Relaxed structures: Im-3m K(110) on Im-3m Mo(110)

2 cells of K(110) on 6 of Mo(110), with [001] along [1-1-1]; the film is strained by +2.8% and +2.8% in the plane and −1.6% along its normal. The learned potential PET-MAD placed the film on the substrate, for up to three pairs of terminations. DFT then relaxed up to 6 Å on each side of the interface, with the rest of the substrate held and the rest of the film rigid, and the same atoms of each slab alone.

The interface (K8Mo36), relaxed in r2SCAN+rVV10:
44
Lattice="-5.4539 0 0 0 -7.713 0 0 0 38.4" pbc="T T F"
Mo -4.546 -6.425 6.634
Mo -1.819 -6.425 6.634
Mo -2.728 -3.854 6.634
Mo -0.001 -3.854 6.634
Mo -3.637 -1.283 6.634
Mo -0.91 -1.283 6.634
Mo -3.636 -5.142 8.754
Mo -0.909 -5.142 8.754
Mo -4.545 -2.571 8.754
Mo -1.818 -2.571 8.754
Mo -2.727 0 8.754
Mo 0 0 8.754
Mo -4.545 -6.428 10.98
Mo -1.818 -6.428 10.98
Mo -2.727 -3.857 10.98
Mo 0 -3.857 10.98
Mo -3.636 -1.286 10.98
Mo -0.909 -1.286 10.98
Mo -3.637 -5.14 13.2
Mo -0.908 -5.142 13.201
Mo -4.546 -2.57 13.201
Mo -1.817 -2.572 13.202
Mo -2.726 -0.001 13.2
Mo -0.001 0.001 13.2
Mo -4.539 -6.428 15.425
Mo -1.825 -6.428 15.425
Mo -5.453 -3.854 15.433
Mo -2.73 -3.854 15.427
Mo -3.634 -1.288 15.427
Mo -0.911 -1.288 15.432
Mo -5.448 -7.711 17.541
Mo -0.915 -5.143 17.544
Mo -2.727 -7.703 17.594
Mo -3.635 -5.152 17.593
Mo -4.527 -2.59 17.589
Mo -1.836 -2.552 17.589
K -1.851 -4.481 20.749
K -4.564 -0.636 20.747
K -4.592 -4.262 24.518
K -1.865 -0.405 24.517
K -1.875 -4.28 28.296
K -4.602 -0.424 28.296
K -4.601 -4.282 31.978
K -1.874 -0.425 31.978

The strained slab of Im-3m K(110) alone (K8), relaxed in r2SCAN+rVV10:
8
Lattice="-5.4539 0 0 0 -7.713 0 0 0 25.6" pbc="T T F"
K -1.846 -3.871 7.29
K -4.551 -0.018 7.299
K -4.598 -4.241 10.96
K -1.869 -0.394 10.959
K -1.891 -4.279 14.627
K -4.618 -0.423 14.627
K -4.617 -4.281 18.31
K -1.89 -0.424 18.31
